Relaxed surfaces of ZrTi2W2AlC4 (P63/mmc)

Miller indices refer to the conventional cell with roughly a = 3.1 Å, c = 28.9 Å. A slab's termination, or an adsorbate's site, needn't be the most stable one. Unless it was free, the lattice is the bulk crystal's, which may come from another functional.

A (0001) slab (2 Al, 8 C, 4 Ti, 4 W and 2 Zr atoms), relaxed in r2SCAN with the first 13 atoms held:
20
Lattice="3.087 0 0 -1.5435 2.6734 0 0 0 41.7419" pbc="T T F"
Ti 1.543 0.891 12.062
C 0 1.782 13.291
Zr 0 0 14.716
C 1.543 0.891 16.142
Ti 0 1.782 17.371
C 0 0 18.645
W 1.543 0.891 19.809
Al 0 1.782 21.933
W 1.543 0.891 24.057
C 0 0 25.221
Ti 0 1.782 26.495
C 1.543 0.891 27.724
Zr 0 0 29.149
Al 1.543 0.891 7.501
W 0 1.782 9.626
C 0 0 10.786
C 0 1.782 30.573
Ti 1.543 0.891 31.786
C 0 0 33.104
W 0 1.782 34.224

A (10-12) slab (8 Al, 32 C, 16 Ti, 16 W and 8 Zr atoms), relaxed in r2SCAN with the first 42 atoms held:
80
Lattice="3.087 0 0 0 29.3568 0 0 0 29.0196" pbc="T T F"
Ti 0 25.449 11.836
Ti 1.543 1.474 11.926
C 1.543 11.978 12.06
W 0 18.55 12.371
C 0 9.355 12.48
C 1.543 24.033 12.48
C 0 0.103 12.579
Al 1.543 5.96 12.757
Ti 1.543 15.99 12.803
W 0 22.726 13.144
W 0 3.709 13.247
Zr 0 13.218 13.195
Zr 1.543 27.896 13.195
Ti 1.543 10.446 13.588
Al 1.543 20.476 13.634
C 0 26.332 13.812
C 1.543 2.402 13.911
C 0 17.08 13.911
W 0 7.886 14.02
C 1.543 14.457 14.331
Ti 1.543 24.962 14.464
Ti 0 0.987 14.555
C 0 11.491 14.688
W 1.543 18.063 14.999
C 1.543 8.868 15.109
C 0 23.546 15.109
C 1.543 28.973 15.208
Al 0 5.473 15.386
Ti 0 15.503 15.431
Zr 1.543 12.731 15.824
W 1.543 22.24 15.773
Zr 0 27.409 15.824
W 1.543 3.222 15.875
Ti 0 9.959 16.217
Al 0 19.989 16.262
C 1.543 25.845 16.441
C 0 1.915 16.54
C 1.543 16.594 16.54
W 1.543 7.399 16.649
C 0 13.97 16.96
Ti 0 24.475 17.093
Ti 1.543 0.5 17.184
Al 1.543 6.852 7.658
W 0 4.72 8.415
Ti 1.543 11.242 8.532
C 1.543 3.396 8.642
W 0 8.683 8.963
C 0 12.352 9.271
Ti 0 1.978 9.407
C 1.543 0.599 9.833
C 1.543 9.758 9.917
Al 0 6.451 10.331
Zr 1.543 13.685 10.51
Zr 0 28.406 10.499
W 1.543 4.165 10.748
Ti 0 10.888 11.006
C 1.543 26.789 11.097
C 0 2.836 11.303
W 1.543 8.36 11.507
C 1.543 17.813 11.45
C 0 14.871 11.614
C 1.543 11.077 17.405
W 0 17.588 17.513
C 0 8.136 17.569
C 1.543 23.113 17.716
C 0 28.517 17.923
Ti 1.543 15.061 18.014
W 0 21.784 18.271
Zr 0 12.263 18.509
Zr 1.543 26.899 18.521
Al 1.543 19.497 18.689
C 0 16.191 19.102
C 0 25.35 19.187
Ti 1.543 23.97 19.613
C 1.543 13.597 19.748
W 1.543 17.265 20.057
C 0 22.553 20.378
Ti 0 14.706 20.487
W 1.543 21.228 20.605
Al 0 19.097 21.362

A (10-13) slab (8 Al, 32 C, 16 Ti, 16 W and 8 Zr atoms), relaxed in r2SCAN with the first 47 atoms held:
80
Lattice="3.087 0 0 1.5435 29.9593 0 0 0 29.747" pbc="T T F"
Ti 3.087 24.778 12.016
C 1.543 1.638 12.061
Ti 1.543 15.271 12.15
Zr 3.087 12.475 12.298
Ti 1.543 9.679 12.446
C 1.543 23.312 12.534
Ti 3.087 0.172 12.579
W 3.087 7.091 12.652
W 3.087 21.951 13.081
C 3.087 28.709 13.109
C 3.087 16.26 13.349
Al 1.543 19.666 13.371
C 1.543 13.61 13.538
C 3.087 10.624 13.633
Zr 1.543 27.097 13.586
Al 3.087 4.568 13.8
C 1.543 7.974 13.822
W 1.543 2.283 14.09
C 3.087 25.485 14.063
W 1.543 17.143 14.52
C 3.087 0.922 14.637
Ti 1.543 24.062 14.592
Ti 3.087 14.555 14.725
Zr 1.543 11.759 14.873
Ti 3.087 8.963 15.022
C 3.087 22.596 15.11
W 1.543 6.375 15.227
Ti 3.087 29.415 15.155
W 1.543 21.236 15.657
C 1.543 27.993 15.684
C 1.543 15.544 15.925
Al 3.087 18.951 15.947
C 3.087 12.894 16.114
C 1.543 9.909 16.209
Zr 3.087 26.381 16.161
Al 1.543 3.852 16.376
C 3.087 7.258 16.398
C 1.543 24.769 16.638
W 3.087 1.567 16.666
W 3.087 16.427 17.095
C 1.543 0.207 17.213
Ti 3.087 23.347 17.168
Ti 1.543 13.839 17.301
Zr 3.087 11.043 17.449
Ti 1.543 8.248 17.597
C 1.543 21.88 17.686
Ti 1.543 28.7 17.731
W 3.087 8.285 7.942
Al 3.087 5.762 8.564
C 1.543 9.392 8.653
W 1.543 3.636 9.328
C 3.087 2.318 9.455
Zr 1.543 13.36 9.703
Ti 3.087 10.33 9.898
Ti 1.543 0.874 10.115
W 1.543 7.752 10.172
C 1.543 29.427 10.428
C 3.087 14.397 10.841
C 1.543 11.492 10.875
Zr 3.087 27.834 10.947
Al 1.543 5.308 11.301
C 3.087 8.72 11.27
C 1.543 26.169 11.4
W 3.087 2.982 11.621
W 3.087 20.537 18.123
C 3.087 27.309 18.346
Al 1.543 18.227 18.426
C 3.087 14.846 18.472
C 3.087 9 18.59
C 1.543 12.245 18.73
Zr 1.543 25.642 18.801
C 3.087 24.049 19.319
W 1.543 15.817 19.576
Ti 1.543 22.642 19.632
Ti 3.087 13.193 19.744
C 3.087 21.196 20.29
W 1.543 19.877 20.417
C 1.543 14.138 21.083
Al 3.087 17.761 21.221
W 3.087 15.223 21.785

A (10-11) slab (8 Al, 32 C, 16 Ti, 16 W and 8 Zr atoms), relaxed in r2SCAN with the first 37 atoms held:
80
Lattice="3.087 0 0 1.5435 28.9894 0 0 0 28.287" pbc="T T F"
W 3.087 19.114 11.718
Zr 1.543 28.496 11.692
C 1.543 12.541 12.004
C 3.087 3.419 12.054
W 3.087 23.343 12.11
Ti 1.543 16.603 12.38
C 3.087 26.995 12.448
C 3.087 9.967 12.661
Ti 1.543 2.068 12.824
Al 1.543 21.146 12.801
Zr 3.087 13.878 13.023
Al 1.543 6.61 13.245
Ti 1.543 25.689 13.222
C 3.087 17.79 13.385
C 3.087 0.762 13.598
Ti 1.543 11.153 13.665
W 3.087 4.413 13.936
C 1.543 15.216 14.042
C 3.087 24.338 13.992
W 3.087 8.643 14.328
W 1.543 18.867 14.38
Zr 3.087 28.25 14.354
C 1.543 3.172 14.716
C 3.087 12.294 14.666
W 1.543 23.097 14.772
Ti 3.087 16.357 15.042
C 1.543 26.748 15.11
C 1.543 9.72 15.323
Ti 3.087 1.821 15.486
Al 3.087 20.9 15.463
Zr 1.543 13.632 15.685
Al 3.087 6.364 15.907
Ti 3.087 25.442 15.884
C 1.543 17.544 16.047
C 1.543 0.516 16.26
Ti 3.087 10.907 16.327
W 1.543 4.167 16.598
Ti 1.543 2.646 7.722
Al 1.543 7.09 7.99
C 3.087 1.373 8.12
Ti 1.543 11.493 8.557
W 3.087 5.008 8.837
Zr 3.087 28.749 8.951
W 3.087 8.979 9.209
C 3.087 12.665 9.194
C 1.543 3.71 9.459
C 1.543 27.243 9.705
C 1.543 10.136 10.067
Ti 3.087 2.325 10.193
Zr 1.543 14.102 10.307
Ti 3.087 25.986 10.607
Al 3.087 6.838 10.711
C 1.543 0.96 10.849
C 1.543 18.299 10.866
Ti 3.087 11.359 11.056
C 3.087 15.383 11.3
C 1.543 24.488 11.285
W 1.543 4.644 11.367
W 1.543 8.874 11.764
C 1.543 24.142 16.63
C 3.087 14.92 16.776
W 1.543 8.434 16.896
W 3.087 18.615 16.93
Zr 1.543 28.005 17.07
C 3.087 3.236 17.311
W 3.087 22.867 17.301
C 1.543 12.119 17.41
Ti 1.543 16.131 17.674
C 3.087 9.229 17.782
Al 1.543 20.627 17.926
C 3.087 26.509 17.879
Zr 3.087 13.382 18.422
Ti 1.543 25.179 18.435
C 3.087 17.366 18.645
C 3.087 23.832 19.326
C 1.543 14.84 19.539
W 1.543 18.528 19.492
W 1.543 22.533 19.672
Ti 3.087 16.012 20.165
Al 3.087 20.475 20.62

A (20-23) slab (16 Al, 64 C, 32 Ti, 32 W and 16 Zr atoms), relaxed in r2SCAN with the first 93 atoms held:
160
Lattice="3.087 0 0 1.5435 58.2861 0 0 0 29.7844" pbc="T T F"
C 1.543 12.271 11.827
W 3.087 18.849 11.842
W 3.087 33.39 12.062
Ti 1.543 40.135 12.1
C 3.087 46.778 12.123
Ti 1.543 1.771 12.168
Zr 1.543 28.223 12.244
Ti 1.543 54.676 12.32
C 3.087 9.669 12.366
Ti 1.543 16.312 12.389
W 3.087 23.057 12.426
W 3.087 37.598 12.647
C 1.543 44.176 12.661
Al 1.543 6.289 12.796
C 1.543 32.114 12.785
C 3.087 0.431 12.882
Zr 3.087 13.56 12.906
C 3.087 26.689 12.931
Al 1.543 20.83 13.017
C 3.087 53.291 13.028
C 3.087 41.23 13.151
W 1.543 47.808 13.166
W 3.087 4.063 13.386
Ti 1.543 10.808 13.424
C 3.087 17.451 13.447
Ti 3.087 30.73 13.492
Ti 1.543 25.349 13.644
Zr 3.087 57.183 13.568
C 1.543 38.628 13.69
Ti 3.087 45.271 13.713
W 1.543 52.016 13.75
W 3.087 8.271 13.971
C 1.543 14.849 13.985
C 1.543 2.788 14.109
Al 3.087 35.249 14.12
C 1.543 29.39 14.206
Zr 1.543 42.519 14.23
Al 3.087 49.789 14.341
C 1.543 55.648 14.255
C 3.087 23.964 14.352
C 3.087 11.903 14.475
W 1.543 18.481 14.49
W 1.543 33.022 14.71
Ti 3.087 39.767 14.748
Ti 3.087 1.403 14.816
C 1.543 46.41 14.771
Zr 3.087 27.856 14.892
C 1.543 9.301 15.014
Ti 3.087 15.944 15.037
Ti 3.087 54.308 14.968
W 1.543 22.689 15.074
W 1.543 37.23 15.295
C 3.087 43.808 15.309
Al 3.087 5.922 15.444
C 3.087 31.747 15.433
C 1.543 0.063 15.53
Zr 1.543 13.192 15.554
C 1.543 26.321 15.579
Al 3.087 20.463 15.665
C 1.543 52.924 15.676
C 1.543 40.862 15.799
W 3.087 47.441 15.814
W 1.543 3.695 16.034
Ti 3.087 10.44 16.072
C 1.543 17.083 16.095
Ti 1.543 30.362 16.14
Zr 1.543 56.815 16.216
Ti 3.087 24.981 16.292
C 3.087 38.26 16.338
Ti 1.543 44.903 16.361
W 3.087 51.648 16.398
W 1.543 7.903 16.619
C 3.087 14.481 16.633
C 3.087 2.42 16.757
Al 1.543 34.881 16.768
C 3.087 29.022 16.854
Zr 3.087 42.151 16.878
C 3.087 55.28 16.903
C 1.543 23.597 17
Al 1.543 49.422 16.988
C 1.543 11.535 17.123
W 3.087 18.114 17.138
W 3.087 32.654 17.358
Ti 1.543 39.4 17.396
C 3.087 46.042 17.419
Ti 1.543 1.035 17.464
Zr 1.543 27.488 17.54
Ti 1.543 53.94 17.616
C 3.087 8.933 17.662
Ti 1.543 15.576 17.685
W 3.087 22.321 17.722
W 3.087 36.862 17.943
C 1.543 43.441 17.957
Al 1.543 6.951 7.663
Ti 1.543 11.377 8.337
W 3.087 4.853 8.514
C 1.543 3.54 8.8
W 3.087 8.839 8.883
Al 3.087 35.922 8.938
C 3.087 12.517 9.026
Ti 3.087 2.16 9.628
Ti 3.087 40.425 9.635
W 1.543 33.785 9.749
C 1.543 9.955 9.788
C 1.543 0.8 10.116
C 3.087 32.469 10.059
W 1.543 37.868 10.116
Zr 1.543 13.907 10.202
Al 3.087 6.671 10.348
C 1.543 41.559 10.355
Ti 3.087 11.135 10.824
W 1.543 4.405 10.871
Zr 1.543 57.57 10.851
C 1.543 18.071 10.955
Ti 1.543 31.102 10.952
C 3.087 38.965 11.053
C 3.087 15.14 11.255
W 1.543 8.629 11.437
C 3.087 3.102 11.483
C 3.087 29.758 11.473
C 3.087 55.982 11.524
Al 1.543 35.653 11.563
Zr 3.087 42.928 11.552
C 1.543 24.021 11.759
C 1.543 31.476 18.131
Zr 3.087 12.781 18.232
Al 1.543 20.097 18.269
C 3.087 25.999 18.319
W 1.543 47.082 18.347
C 3.087 52.609 18.301
C 1.543 58.016 18.261
C 3.087 40.571 18.53
C 3.087 16.742 18.731
Ti 3.087 29.949 18.737
C 1.543 37.638 18.83
Ti 1.543 24.609 18.922
W 1.543 51.306 18.914
Zr 3.087 56.427 18.933
Ti 3.087 44.576 18.96
C 1.543 14.148 19.429
Al 3.087 49.04 19.436
C 3.087 23.202 19.625
C 1.543 28.657 19.58
Zr 1.543 41.804 19.582
W 1.543 17.843 19.662
C 1.543 54.912 19.668
C 1.543 45.756 19.996
Ti 3.087 15.282 20.148
W 1.543 21.88 20.215
Ti 3.087 53.551 20.157
Zr 3.087 27.123 20.268
C 3.087 43.193 20.758
Al 3.087 19.729 20.918
W 3.087 46.871 20.901
C 1.543 25.488 21.037
C 1.543 52.171 20.984
W 3.087 50.858 21.27
Ti 3.087 24.202 21.392
Ti 1.543 44.335 21.447
Al 1.543 48.76 22.12

A (10-16) slab (10 Al, 40 C, 20 Ti, 20 W and 10 Zr atoms), relaxed in r2SCAN:
100
Lattice="3.087 0 0 0 33.0231 0 0 0 27.2901" pbc="T T F"
C 0 10.101 7.502
W 1.543 5.688 8.445
Ti 0 8.429 8.476
C 1.543 32.54 8.548
Zr 1.543 11.085 8.589
Al 1.543 3.076 8.73
C 0 15.994 8.653
C 1.543 29.499 8.67
W 0 0.825 8.835
Zr 0 27.817 8.78
Ti 0 30.957 8.756
C 1.543 26.056 8.93
Ti 0 24.609 9.307
C 1.543 22.944 9.448
C 0 6.39 9.53
Ti 0 14.125 9.502
Al 1.543 19.377 9.532
C 1.543 9.092 9.718
W 1.543 16.568 9.724
W 0 21.63 9.843
C 0 12.124 10.129
W 0 4.524 10.689
C 1.543 14.738 10.77
C 0 31.141 10.826
W 1.543 32.593 10.812
Ti 1.543 7.213 10.897
Ti 1.543 29.618 10.926
C 0 28.139 11.012
Al 0 1.898 11.22
Zr 0 9.975 11.184
Zr 1.543 26.499 11.213
C 0 24.827 11.366
Ti 1.543 12.682 11.608
Al 0 18.106 11.647
Ti 1.543 23.354 11.704
C 1.543 5.235 11.93
C 0 21.816 11.867
W 0 15.323 12.141
C 0 7.89 12.2
W 1.543 20.341 12.152
C 1.543 10.801 12.62
W 1.543 3.369 12.972
C 0 13.402 13.009
W 0 31.348 12.952
C 1.543 29.883 13.06
Ti 0 5.98 13.295
Ti 0 28.367 13.255
Al 1.543 0.61 13.372
C 1.543 26.884 13.473
Zr 1.543 8.72 13.645
Zr 0 25.232 13.645
C 1.543 23.58 13.817
Al 1.543 16.83 13.918
Ti 0 11.461 13.995
Ti 0 22.097 14.035
C 1.543 20.581 14.231
C 0 4.038 14.281
W 1.543 14.072 14.318
W 0 19.116 14.338
C 1.543 6.639 14.67
W 0 2.117 15.149
C 0 9.55 15.09
W 1.543 30.123 15.138
C 1.543 12.205 15.36
C 0 28.647 15.423
Ti 1.543 27.11 15.586
Al 0 32.358 15.643
Ti 1.543 4.759 15.682
C 0 25.637 15.924
Zr 0 7.466 16.106
Al 0 15.543 16.07
Zr 1.543 23.964 16.077
C 0 22.325 16.278
Ti 1.543 10.227 16.393
Ti 1.543 20.846 16.364
C 1.543 2.703 16.52
W 1.543 17.87 16.478
C 0 19.323 16.464
W 0 12.916 16.601
C 0 5.317 17.161
W 0 28.833 17.448
W 1.543 0.873 17.566
C 1.543 8.348 17.572
Ti 0 3.316 17.788
C 0 11.051 17.76
C 1.543 27.519 17.842
Al 1.543 31.087 17.758
Ti 0 25.855 17.983
C 1.543 24.408 18.36
W 0 16.616 18.455
Ti 0 19.507 18.534
Zr 0 22.647 18.51
C 0 1.446 18.637
Al 1.543 14.364 18.56
C 1.543 20.965 18.62
Zr 1.543 6.356 18.701
C 1.543 17.924 18.742
Ti 0 9.012 18.814
W 1.543 11.753 18.845
C 0 7.34 19.788
